Relaxed structures from a DFT study of H at the coincidence interface of Rh(111) with Al-terminated α-Al2O3(0001)

They can include metastable forms and reference structures, such as a clean host or a free molecule. Learned potentials proposed many of the starting structures, and made any amorphous part.

A periodic cell (Al32HO48Rh84), relaxed in r2SCAN with the first 28 atoms held:
165
Lattice="8.0621 4.6547 0 -8.0621 4.6547 0 0 0 24.9" pbc="T T T"
O 1.308 0.843 20.363
O 2.65 3.04 20.363
O 0.077 3.103 20.363
O -2.723 3.17 20.363
O 5.339 3.17 20.363
O -3.954 5.43 20.363
O -1.381 5.367 20.363
O 4.108 5.43 20.363
O 6.681 5.367 20.363
O 1.308 5.498 20.363
O 2.65 7.694 20.363
O 0.077 7.758 20.363
Al -1.342 2.329 20.955
Al -5.374 4.656 20.955
Al 2.689 4.656 20.955
Al -1.342 6.983 20.955
Rh 0.012 1.549 23.277
Rh 2.687 1.564 23.277
Rh -4.019 3.876 23.277
Rh -1.344 3.892 23.277
Rh 1.336 3.872 23.277
Rh 4.043 3.876 23.277
Rh 6.718 3.892 23.277
Rh -2.695 6.2 23.277
Rh 0.012 6.203 23.277
Rh 2.687 6.219 23.277
Rh 5.367 6.2 23.277
Rh 1.336 8.527 23.277
Rh -1.343 0.789 0.539
Rh -5.374 3.116 0.54
Rh -2.678 3.096 0.54
Rh -0.012 3.099 0.539
Rh 2.689 3.117 0.541
Rh -6.708 5.423 0.539
Rh -4.043 5.426 0.54
Rh -1.343 5.444 0.54
Rh 1.354 5.423 0.54
Rh 4.019 5.426 0.54
Rh -2.677 7.751 0.54
Rh -0.012 7.753 0.54
Rh 0 0 2.708
Rh -4.032 2.328 2.71
Rh -1.344 2.329 2.727
Rh 1.344 2.329 2.706
Rh 4.031 2.328 2.71
Rh -5.374 4.655 2.728
Rh -2.688 4.656 2.707
Rh 0 4.656 2.709
Rh 2.688 4.656 2.728
Rh 5.374 4.655 2.707
Rh -1.344 6.983 2.728
Rh 1.344 6.983 2.707
Rh -2.689 1.554 4.917
Rh 0.001 1.553 4.905
Rh 2.688 1.554 4.916
Rh -4.031 3.88 4.919
Rh -1.346 3.881 4.917
Rh 1.345 3.881 4.917
Rh 4.032 3.88 4.918
Rh -2.687 6.207 4.919
Rh 0 6.207 4.918
Rh 2.687 6.207 4.918
Rh -1.344 8.533 4.916
Rh 1.343 8.533 4.917
Rh -5.374 3.102 7.124
Rh -2.698 3.111 7.117
Rh -0.001 3.135 7.105
Rh 2.7 3.112 7.117
Rh -6.69 5.416 7.101
Rh -4.03 5.435 7.124
Rh -1.345 5.434 7.123
Rh 1.347 5.432 7.124
Rh 4.027 5.435 7.124
Rh 6.69 5.417 7.1
Rh -0.001 7.747 7.117
Rh -2.686 7.756 7.124
H -0.005 1.519 8.203
Rh -1.369 2.345 9.325
Rh 1.369 2.344 9.312
Rh 4.034 2.328 9.322
Rh -5.365 4.651 9.308
Rh -2.687 4.659 9.287
Rh 0 4.668 9.329
Rh 2.686 4.66 9.301
Rh 5.364 4.651 9.293
Rh -1.347 6.984 9.301
Rh 1.346 6.982 9.287
Rh 4.028 6.982 9.323
Rh 0.001 9.285 9.351
Rh 2.609 1.508 11.493
Rh 0 1.642 11.512
Rh -1.424 3.838 11.495
Rh 1.418 3.835 11.493
Rh 6.639 3.834 11.492
Rh -4.032 3.966 11.489
Rh 4.031 3.966 11.489
Rh -2.615 6.162 11.488
Rh 2.61 6.165 11.488
Rh 5.448 6.16 11.493
Rh 0 6.291 11.488
Rh 1.418 8.486 11.492
Al -4.032 2.329 13.423
Al 4.033 2.328 13.423
Al 0 4.659 13.426
Al 0 9.306 13.427
O 2.571 1.524 13.82
O 0.033 1.668 13.817
O 1.427 3.794 13.82
O -1.46 3.852 13.82
O 6.599 3.85 13.82
O -3.996 3.996 13.821
O 4.064 3.996 13.82
O -2.603 6.12 13.821
O 5.458 6.12 13.82
O 2.57 6.178 13.821
O 0.034 6.326 13.822
O 1.43 8.447 13.821
Al -1.344 2.329 14.796
Al -5.373 4.656 14.797
Al 2.688 4.656 14.797
Al -1.344 6.983 14.798
Al 1.345 2.329 15.055
Al -2.687 4.656 15.056
Al 5.374 4.656 15.056
Al 1.344 6.983 15.056
O -1.337 0.874 15.981
O -2.605 3.051 15.982
O -0.086 3.061 15.98
O -5.368 3.202 15.983
O 2.694 3.202 15.982
O -6.637 5.378 15.98
O -4.118 5.388 15.982
O 1.426 5.378 15.982
O 3.944 5.388 15.982
O -1.337 5.529 15.983
O -2.605 7.705 15.983
O -0.087 7.716 15.982
Al 0.001 0.002 16.919
Al -4.03 2.329 16.919
Al 4.032 2.329 16.919
Al 0.001 4.656 16.919
Al -1.343 2.329 17.398
Al -5.373 4.656 17.398
Al 2.688 4.656 17.398
Al -1.343 6.983 17.399
O 0.021 1.446 18.187
O 2.771 1.623 18.188
O -4.01 3.773 18.188
O 4.051 3.773 18.187
O 1.242 3.917 18.187
O -1.259 3.95 18.187
O 6.802 3.951 18.188
O 0.021 6.101 18.188
O -2.789 6.244 18.188
O 5.274 6.244 18.187
O 2.771 6.278 18.188
O 1.242 8.572 18.187
Al 1.345 2.329 19.245
Al -2.686 4.656 19.245
Al 5.376 4.656 19.245
Al 1.345 6.983 19.245
Al 0.001 0.001 19.496
Al -4.03 2.328 19.496
Al 4.032 2.328 19.496
Al 0.001 4.656 19.496

A periodic cell (Al32HO48Rh84), relaxed in r2SCAN with the first 28 atoms held:
165
Lattice="8.0621 4.6547 0 -8.0621 4.6547 0 0 0 24.9" pbc="T T T"
O 1.308 0.843 20.363
O 2.65 3.04 20.363
O 0.077 3.103 20.363
O -2.723 3.17 20.363
O 5.339 3.17 20.363
O -3.954 5.43 20.363
O -1.381 5.367 20.363
O 4.108 5.43 20.363
O 6.681 5.367 20.363
O 1.308 5.498 20.363
O 2.65 7.694 20.363
O 0.077 7.758 20.363
Al -1.342 2.329 20.955
Al -5.374 4.656 20.955
Al 2.689 4.656 20.955
Al -1.342 6.983 20.955
Rh 0.012 1.549 23.277
Rh 2.687 1.564 23.277
Rh -4.019 3.876 23.277
Rh -1.344 3.892 23.277
Rh 1.336 3.872 23.277
Rh 4.043 3.876 23.277
Rh 6.718 3.892 23.277
Rh -2.695 6.2 23.277
Rh 0.012 6.203 23.277
Rh 2.687 6.219 23.277
Rh 5.367 6.2 23.277
Rh 1.336 8.527 23.277
Rh -1.342 0.789 0.537
Rh -5.374 3.115 0.537
Rh -2.678 3.096 0.537
Rh -0.012 3.099 0.537
Rh 2.689 3.116 0.537
Rh -6.709 5.422 0.537
Rh -4.043 5.426 0.536
Rh -1.343 5.444 0.537
Rh 1.353 5.422 0.537
Rh 4.019 5.426 0.537
Rh -2.677 7.75 0.537
Rh -0.012 7.753 0.536
Rh 0 0 2.705
Rh -4.031 2.328 2.706
Rh -1.343 2.329 2.721
Rh 1.343 2.328 2.701
Rh 4.031 2.328 2.705
Rh -5.375 4.655 2.721
Rh -2.688 4.655 2.7
Rh 0 4.655 2.705
Rh 2.688 4.654 2.721
Rh 5.375 4.656 2.7
Rh -1.344 6.983 2.722
Rh 1.344 6.981 2.7
Rh -2.689 1.551 4.909
Rh 0 1.551 4.909
Rh 2.687 1.552 4.909
Rh -6.719 3.879 4.91
Rh -4.03 3.878 4.908
Rh -1.345 3.88 4.909
Rh 1.343 3.88 4.91
Rh 4.032 3.879 4.909
Rh 6.718 3.879 4.908
Rh -2.687 6.207 4.909
Rh -0.001 6.207 4.908
Rh 2.687 6.207 4.909
Rh -1.344 0.775 7.106
Rh -5.373 3.103 7.107
Rh -2.689 3.103 7.107
Rh -0.003 3.106 7.105
Rh 2.692 3.105 7.104
Rh -6.719 5.427 7.105
Rh -4.031 5.431 7.106
Rh -1.343 5.433 7.11
Rh 1.343 5.431 7.106
Rh 4.031 5.432 7.107
Rh -2.686 7.756 7.111
Rh -0.003 7.758 7.11
Rh 1.343 2.327 9.237
Rh -4.032 2.327 9.304
Rh -1.35 2.332 9.268
Rh 4.033 2.329 9.3
Rh -5.376 4.648 9.267
Rh -2.688 4.655 9.27
Rh -0.004 4.657 9.299
Rh 2.693 4.658 9.268
Rh 5.375 4.654 9.27
Rh -1.345 6.982 9.289
Rh 1.343 6.981 9.27
Rh 0 9.306 9.3
Rh -0.058 1.58 11.445
Rh 1.393 3.913 11.444
Rh -5.374 6.141 11.444
Rh -1.417 3.84 11.468
Rh 6.643 3.838 11.477
Rh -4.028 3.941 11.469
Rh 4.031 3.958 11.468
Rh -2.619 6.162 11.477
Rh 2.627 6.178 11.469
Rh 5.425 6.168 11.469
Rh -0.001 6.288 11.476
Rh 1.408 8.49 11.468
H 1.345 2.329 12.111
Al -4.031 2.328 13.437
Al 4.028 2.331 13.431
Al -8.058 4.656 13.431
Al -0.001 4.651 13.431
O -1.462 3.845 13.817
O 6.601 3.849 13.81
O -3.998 3.997 13.819
O 4.06 3.999 13.817
O -2.602 6.119 13.81
O 5.46 6.119 13.819
O 2.569 6.177 13.819
O 0.033 6.324 13.81
O 1.433 8.448 13.818
O 2.584 1.53 13.868
O 0.032 1.653 13.868
O 1.414 3.801 13.869
Al -1.345 2.326 14.805
Al -5.372 4.654 14.805
Al 2.687 4.658 14.805
Al -1.344 6.982 14.789
Al 1.344 2.328 15.079
Al -2.687 4.655 15.052
Al 5.375 4.655 15.052
Al 1.344 6.983 15.053
O -1.345 0.871 15.992
O -2.608 3.051 15.982
O -0.093 3.058 16.002
O -5.368 3.198 15.982
O 2.695 3.207 16.002
O -6.632 5.373 16.002
O -4.112 5.382 15.993
O 1.427 5.386 15.993
O 3.947 5.389 15.982
O -1.335 5.529 15.977
O -2.606 7.702 15.976
O -0.088 7.717 15.977
Al -4.03 2.328 16.92
Al 0.001 4.658 16.921
Al 8.06 4.654 16.921
Al -4.028 6.981 16.921
Al -1.342 2.329 17.401
Al -5.375 4.656 17.401
Al 2.688 4.654 17.401
Al -1.343 6.983 17.394
O 0.02 1.444 18.193
O 2.773 1.623 18.193
O -4.012 3.772 18.191
O 4.054 3.774 18.191
O 1.241 3.918 18.193
O 6.802 3.948 18.189
O -1.262 3.952 18.191
O 0.019 6.101 18.188
O -2.787 6.245 18.188
O 5.273 6.245 18.191
O 2.772 6.277 18.191
O 1.241 8.568 18.191
Al 1.345 2.329 19.244
Al -2.687 4.656 19.243
Al 5.376 4.656 19.243
Al 1.345 6.983 19.243
Al 0.001 0.001 19.495
Al -4.03 2.328 19.495
Al 4.032 2.329 19.495
Al 0.001 4.656 19.495

A periodic cell (Al32HO48Rh84), relaxed in r2SCAN with the first 28 atoms held:
165
Lattice="8.0621 4.6547 0 -8.0621 4.6547 0 0 0 24.9" pbc="T T T"
O 1.308 0.843 20.363
O 2.65 3.04 20.363
O 0.077 3.103 20.363
O -2.723 3.17 20.363
O 5.339 3.17 20.363
O -3.954 5.43 20.363
O -1.381 5.367 20.363
O 4.108 5.43 20.363
O 6.681 5.367 20.363
O 1.308 5.498 20.363
O 2.65 7.694 20.363
O 0.077 7.758 20.363
Al -1.342 2.329 20.955
Al -5.374 4.656 20.955
Al 2.689 4.656 20.955
Al -1.342 6.983 20.955
Rh 0.012 1.549 23.277
Rh 2.687 1.564 23.277
Rh -4.019 3.876 23.277
Rh -1.344 3.892 23.277
Rh 1.336 3.872 23.277
Rh 4.043 3.876 23.277
Rh 6.718 3.892 23.277
Rh -2.695 6.2 23.277
Rh 0.012 6.203 23.277
Rh 2.687 6.219 23.277
Rh 5.367 6.2 23.277
Rh 1.336 8.527 23.277
Rh -1.343 0.789 0.539
Rh -5.374 3.116 0.538
Rh -2.678 3.096 0.539
Rh -0.012 3.098 0.538
Rh 2.688 3.116 0.539
Rh -6.708 5.423 0.538
Rh -4.043 5.426 0.539
Rh -1.343 5.443 0.539
Rh 1.354 5.423 0.539
Rh 4.019 5.426 0.538
Rh -2.677 7.751 0.538
Rh -0.012 7.753 0.538
Rh 0 0 2.705
Rh -4.032 2.328 2.706
Rh -1.344 2.328 2.726
Rh 1.344 2.328 2.704
Rh 4.032 2.328 2.706
Rh -5.374 4.656 2.726
Rh -2.688 4.655 2.704
Rh 0 4.654 2.706
Rh 2.688 4.655 2.726
Rh 5.374 4.655 2.705
Rh -1.343 6.982 2.726
Rh 1.343 6.982 2.705
Rh -2.688 1.552 4.913
Rh 0 1.553 4.911
Rh 2.687 1.552 4.912
Rh -6.718 3.879 4.912
Rh -4.03 3.878 4.914
Rh -1.344 3.88 4.915
Rh 1.343 3.88 4.915
Rh 4.031 3.878 4.915
Rh 6.717 3.879 4.911
Rh -2.688 6.207 4.915
Rh 0 6.206 4.912
Rh 2.687 6.207 4.914
Rh -1.353 0.782 7.102
Rh 1.354 0.781 7.102
Rh -5.374 3.104 7.119
Rh -2.689 3.104 7.114
Rh -0.002 3.104 7.119
Rh 2.69 3.106 7.114
Rh 5.375 3.102 7.119
Rh -4.03 5.432 7.114
Rh -1.344 5.429 7.114
Rh 1.345 5.428 7.114
Rh 4.027 5.432 7.114
Rh -0.001 7.747 7.102
Rh -0.001 0 9.214
Rh -4.03 2.327 9.314
Rh -1.347 2.332 9.293
Rh 1.346 2.331 9.279
Rh 4.029 2.326 9.314
Rh -5.371 4.655 9.294
Rh -2.688 4.654 9.275
Rh 0 4.657 9.314
Rh 2.686 4.655 9.288
Rh 5.369 4.655 9.279
Rh -1.347 6.978 9.294
Rh 1.345 6.977 9.278
H 0.002 0.001 10.978
Rh 2.617 1.513 11.483
Rh -0.002 1.695 11.524
Rh -1.426 3.848 11.479
Rh 1.421 3.845 11.478
Rh 6.593 3.808 11.523
Rh -4.02 3.962 11.479
Rh 4.019 3.962 11.478
Rh -2.623 6.152 11.479
Rh 2.617 6.153 11.479
Rh 5.437 6.166 11.482
Rh -0.001 6.281 11.483
Rh 1.465 8.459 11.524
Al 0.001 0.001 13.45
Al -4.031 2.327 13.421
Al 4.031 2.328 13.421
Al 0.001 4.655 13.421
O 2.57 1.523 13.822
O 0.033 1.67 13.825
O 1.427 3.793 13.825
O 6.6 3.849 13.825
O -1.46 3.853 13.823
O -3.996 3.994 13.824
O 4.064 3.994 13.824
O -2.606 6.119 13.824
O 5.458 6.12 13.822
O 2.572 6.178 13.824
O 0.034 6.322 13.822
O 1.43 8.446 13.825
Al -1.347 2.331 14.8
Al -5.37 4.656 14.8
Al 2.688 4.655 14.798
Al -1.344 6.978 14.8
Al 1.346 2.331 15.059
Al -2.687 4.655 15.056
Al 5.372 4.655 15.059
Al 1.346 6.979 15.059
O -1.337 0.873 15.981
O -2.605 3.051 15.985
O -0.087 3.06 15.985
O -5.369 3.202 15.985
O 2.694 3.202 15.986
O -6.638 5.378 15.981
O -4.118 5.387 15.985
O 1.426 5.377 15.985
O 3.944 5.388 15.985
O -1.338 5.528 15.985
O -2.605 7.705 15.985
O -0.086 7.716 15.981
Al 0.001 0.001 16.92
Al -4.03 2.328 16.92
Al 4.032 2.328 16.92
Al 0.001 4.655 16.92
Al -1.343 2.329 17.4
Al -5.373 4.655 17.4
Al 2.688 4.655 17.399
Al -1.344 6.983 17.4
O 0.021 1.445 18.188
O 2.771 1.623 18.188
O -4.01 3.772 18.189
O 4.052 3.773 18.189
O 1.242 3.917 18.189
O -1.26 3.95 18.189
O 6.802 3.95 18.188
O 0.021 6.101 18.188
O -2.789 6.244 18.189
O 5.274 6.243 18.188
O 2.771 6.278 18.189
O 1.242 8.571 18.188
Al 1.345 2.329 19.245
Al -2.686 4.656 19.245
Al 5.376 4.655 19.245
Al 1.345 6.983 19.245
Al 0.001 0.001 19.497
Al -4.03 2.328 19.497
Al 4.032 2.328 19.497
Al 0.001 4.656 19.497

A periodic cell (Al32HO48Rh83), relaxed in r2SCAN with the first 28 atoms held:
164
Lattice="8.0621 4.6547 0 -8.0621 4.6547 0 0 0 24.9" pbc="T T T"
O 1.308 0.843 20.363
O 2.65 3.04 20.363
O 0.077 3.103 20.363
O -2.723 3.17 20.363
O 5.339 3.17 20.363
O -3.954 5.43 20.363
O -1.381 5.367 20.363
O 4.108 5.43 20.363
O 6.681 5.367 20.363
O 1.308 5.498 20.363
O 2.65 7.694 20.363
O 0.077 7.758 20.363
Al -1.342 2.329 20.955
Al -5.374 4.656 20.955
Al 2.689 4.656 20.955
Al -1.342 6.983 20.955
Rh 0.012 1.549 23.277
Rh 2.687 1.564 23.277
Rh -4.019 3.876 23.277
Rh -1.344 3.892 23.277
Rh 1.336 3.872 23.277
Rh 4.043 3.876 23.277
Rh 6.718 3.892 23.277
Rh -2.695 6.2 23.277
Rh 0.012 6.203 23.277
Rh 2.687 6.219 23.277
Rh 5.367 6.2 23.277
Rh 1.336 8.527 23.277
Rh -1.347 0.791 0.542
Rh -5.379 3.119 0.545
Rh -2.682 3.098 0.543
Rh -0.017 3.101 0.545
Rh 2.683 3.119 0.546
Rh -6.714 5.426 0.547
Rh -4.048 5.428 0.545
Rh -1.348 5.446 0.546
Rh 1.349 5.425 0.546
Rh 4.014 5.428 0.541
Rh -2.682 7.753 0.546
Rh -0.016 7.756 0.546
Rh -0.009 0.005 2.721
Rh -4.039 2.332 2.718
Rh -1.353 2.333 2.737
Rh 1.335 2.333 2.717
Rh 4.023 2.334 2.719
Rh -5.383 4.66 2.738
Rh -2.696 4.662 2.717
Rh -0.009 4.659 2.719
Rh 2.678 4.659 2.739
Rh 5.366 4.661 2.716
Rh -1.353 6.988 2.738
Rh 1.335 6.987 2.717
Rh -2.701 1.56 4.934
Rh -0.012 1.558 4.928
Rh 2.674 1.559 4.929
Rh -6.726 3.883 4.942
Rh -4.043 3.888 4.927
Rh -1.359 3.889 4.929
Rh 1.325 3.884 4.942
Rh 4.016 3.886 4.929
Rh 6.706 3.887 4.928
Rh -2.7 6.219 4.942
Rh -0.013 6.213 4.929
Rh 2.672 6.213 4.927
Rh -1.362 0.786 7.129
Rh 1.325 0.789 7.138
Rh -5.391 3.112 7.133
Rh -2.704 3.111 7.133
Rh -0.017 3.114 7.13
Rh 2.678 3.113 7.137
Rh 5.357 3.111 7.131
Rh -4.05 5.437 7.14
Rh -1.357 5.436 7.137
Rh 1.33 5.442 7.14
Rh 4.014 5.44 7.132
Rh -0.023 7.767 7.138
Rh -1.388 2.324 9.323
Rh 1.322 2.342 9.3
Rh 4.019 2.34 9.339
Rh -5.397 4.661 9.319
Rh -2.705 4.653 9.311
Rh -0.018 4.657 9.339
Rh 2.679 4.668 9.324
Rh 5.354 4.693 9.314
Rh 8.039 4.667 9.325
Rh -1.369 6.991 9.315
Rh 1.326 6.996 9.306
Rh 4.03 6.981 9.345
Rh 2.597 1.528 11.503
Rh -0.057 1.648 11.479
Rh -1.473 3.818 11.489
Rh 1.397 3.838 11.49
Rh 6.599 3.883 11.483
Rh -4.046 3.958 11.481
Rh 4.022 4.021 11.492
Rh -2.63 6.174 11.489
Rh 2.604 6.178 11.48
Rh -0.025 6.293 11.503
Rh 1.394 8.499 11.494
H -1.633 0.95 11.609
Al 4.121 6.921 13.31
Al 4.038 2.333 13.424
Al -0.007 4.638 13.424
Al 8.045 4.664 13.43
O 2.578 1.512 13.795
O 0.038 1.674 13.816
O -1.47 3.831 13.799
O 1.437 3.792 13.796
O 6.596 3.835 13.806
O -3.993 3.947 13.78
O 4.066 4.002 13.793
O -2.602 6.107 13.802
O 2.608 6.188 13.78
O 0.038 6.313 13.798
O 1.418 8.448 13.793
O 5.464 6.099 13.903
Al -1.349 2.316 14.805
Al -5.361 4.633 14.765
Al 2.696 4.665 14.777
Al -1.341 6.976 14.787
Al 1.349 2.322 15.045
Al -2.687 4.636 15.04
Al 1.358 6.981 15.027
Al 5.379 4.67 15.061
O -1.322 0.868 16.003
O -2.591 3.059 16.004
O -0.078 3.062 15.97
O -5.365 3.197 15.967
O 2.7 3.195 15.959
O -6.627 5.368 15.965
O -4.113 5.381 15.955
O 1.426 5.378 15.954
O 3.934 5.372 15.998
O -1.334 5.522 15.964
O -2.604 7.701 15.97
O -0.08 7.71 15.965
Al -4.027 2.327 16.908
Al -8.051 4.65 16.914
Al 0.007 4.654 16.907
Al -4.028 6.977 16.906
Al -1.34 2.325 17.399
Al -5.372 4.651 17.381
Al 2.699 4.656 17.387
Al -1.341 6.981 17.39
O 0.027 1.445 18.188
O 2.774 1.619 18.177
O -4.012 3.773 18.183
O 4.054 3.766 18.185
O -1.252 3.95 18.188
O 1.25 3.918 18.178
O 6.807 3.945 18.187
O 0.023 6.099 18.179
O -2.787 6.239 18.179
O 5.274 6.242 18.19
O 2.771 6.278 18.184
O 1.246 8.57 18.182
Al 1.347 2.328 19.239
Al -2.685 4.654 19.24
Al 5.377 4.654 19.241
Al 1.346 6.983 19.24
Al 0.002 0.002 19.493
Al -4.03 2.328 19.491
Al 0.002 4.655 19.49
Al -4.029 6.982 19.49

A periodic cell (Al32HO48Rh84), relaxed in r2SCAN with the first 28 atoms held:
165
Lattice="8.0621 4.6547 0 -8.0621 4.6547 0 0 0 24.9" pbc="T T T"
O 1.308 0.843 20.363
O 2.65 3.04 20.363
O 0.077 3.103 20.363
O -2.723 3.17 20.363
O 5.339 3.17 20.363
O -3.954 5.43 20.363
O -1.381 5.367 20.363
O 4.108 5.43 20.363
O 6.681 5.367 20.363
O 1.308 5.498 20.363
O 2.65 7.694 20.363
O 0.077 7.758 20.363
Al -1.342 2.329 20.955
Al -5.374 4.656 20.955
Al 2.689 4.656 20.955
Al -1.342 6.983 20.955
Rh 0.012 1.549 23.277
Rh 2.687 1.564 23.277
Rh -4.019 3.876 23.277
Rh -1.344 3.892 23.277
Rh 1.336 3.872 23.277
Rh 4.043 3.876 23.277
Rh 6.718 3.892 23.277
Rh -2.695 6.2 23.277
Rh 0.012 6.203 23.277
Rh 2.687 6.219 23.277
Rh 5.367 6.2 23.277
Rh 1.336 8.527 23.277
Rh -1.346 0.793 0.531
Rh -5.378 3.12 0.531
Rh -2.682 3.099 0.532
Rh -0.016 3.103 0.53
Rh 2.683 3.121 0.531
Rh -6.713 5.428 0.531
Rh -4.047 5.431 0.53
Rh -1.347 5.448 0.531
Rh 1.35 5.428 0.531
Rh 4.015 5.431 0.53
Rh -2.682 7.755 0.531
Rh -0.015 7.759 0.531
Rh -0.006 0.009 2.695
Rh -4.038 2.335 2.694
Rh -1.351 2.336 2.711
Rh 1.336 2.337 2.69
Rh 4.024 2.336 2.693
Rh -5.38 4.665 2.709
Rh -2.695 4.664 2.69
Rh -0.01 4.665 2.692
Rh 2.679 4.664 2.711
Rh 5.367 4.662 2.689
Rh -1.351 6.991 2.71
Rh 1.336 6.992 2.691
Rh -2.698 1.562 4.894
Rh -0.01 1.563 4.894
Rh 2.673 1.565 4.891
Rh -6.728 3.892 4.894
Rh -4.042 3.888 4.891
Rh -1.355 3.89 4.892
Rh 1.33 3.893 4.891
Rh 4.019 3.893 4.89
Rh 6.71 3.893 4.892
Rh -2.699 6.219 4.89
Rh -0.008 6.22 4.892
Rh 2.677 6.219 4.894
Rh -1.354 0.793 7.091
Rh 1.331 0.791 7.091
Rh -5.386 3.117 7.09
Rh -2.7 3.111 7.083
Rh -0.016 3.12 7.089
Rh 2.667 3.124 7.082
Rh 5.362 3.122 7.074
Rh -4.049 5.445 7.074
Rh -1.353 5.446 7.076
Rh 1.33 5.446 7.092
Rh 4.016 5.448 7.091
Rh -0.007 7.779 7.083
Rh 1.32 2.345 9.247
Rh 3.989 2.36 9.225
Rh -2.705 4.655 9.201
Rh 5.363 4.674 9.241
Rh -1.337 7.015 9.212
Rh -0.013 0.022 9.291
Rh -4.047 2.342 9.29
Rh -1.357 2.345 9.265
Rh -5.391 4.668 9.253
Rh -0.017 4.674 9.284
Rh 2.668 4.68 9.26
Rh 1.33 6.998 9.256
Rh -2.688 6.224 11.257
Rh 2.594 1.523 11.428
Rh -1.434 3.887 11.434
Rh 1.399 3.854 11.447
Rh 6.632 3.858 11.437
Rh -4.044 3.978 11.432
Rh 4.018 3.987 11.428
Rh -0.039 6.297 11.443
Rh -2.636 1.536 11.455
Rh -0.022 1.657 11.461
Rh -6.669 3.852 11.455
Rh 2.593 6.188 11.462
H -2.308 5.599 13.179
Al 4.008 2.347 13.31
Al -4.028 2.353 13.405
Al 0.019 4.643 13.401
Al 8.055 4.654 13.404
O 2.594 1.529 13.836
O 0.035 1.672 13.806
O 1.442 3.788 13.817
O 6.607 3.833 13.836
O 4.079 3.979 13.829
O 5.457 6.133 13.821
O 2.579 6.181 13.811
O 0.009 6.306 13.841
O 1.425 8.451 13.819
O -1.458 3.902 13.888
O -3.968 4.002 13.874
O -2.645 6.115 13.963
Al -1.334 2.328 14.794
Al -5.371 4.659 14.799
Al 2.7 4.652 14.79
Al -1.299 7.007 14.869
Al 5.378 4.654 15.048
Al 1.36 6.979 15.048
Al 1.356 2.328 15.052
Al -2.692 4.613 15.207
O -1.329 0.866 15.978
O -2.592 3.018 16.03
O -0.08 3.055 15.987
O -5.362 3.197 15.987
O 2.696 3.204 15.993
O -6.632 5.379 15.984
O -4.124 5.379 16.033
O 1.433 5.375 15.981
O 3.949 5.383 15.984
O -1.334 5.536 16.039
O -2.596 7.702 15.996
O -0.059 7.712 16.007
Al 0.009 0.004 16.921
Al 4.031 2.336 16.93
Al 0.017 4.648 16.928
Al 4.022 6.965 16.933
Al -1.343 2.321 17.407
Al 2.69 4.649 17.394
Al -5.37 4.657 17.407
Al -1.339 6.977 17.437
O 0.023 1.443 18.191
O 2.77 1.625 18.198
O -4.01 3.766 18.196
O 4.053 3.772 18.192
O -1.256 3.946 18.196
O 1.246 3.915 18.192
O 6.806 3.951 18.195
O 0.03 6.097 18.203
O -2.791 6.243 18.204
O 5.274 6.235 18.198
O 2.771 6.27 18.191
O 1.247 8.572 18.194
Al 1.346 2.328 19.246
Al 5.376 4.655 19.248
Al 1.348 6.983 19.248
Al -2.686 4.652 19.25
Al 0.002 0.001 19.498
Al -4.029 2.327 19.5
Al 4.031 2.328 19.5
Al 0.002 4.655 19.5
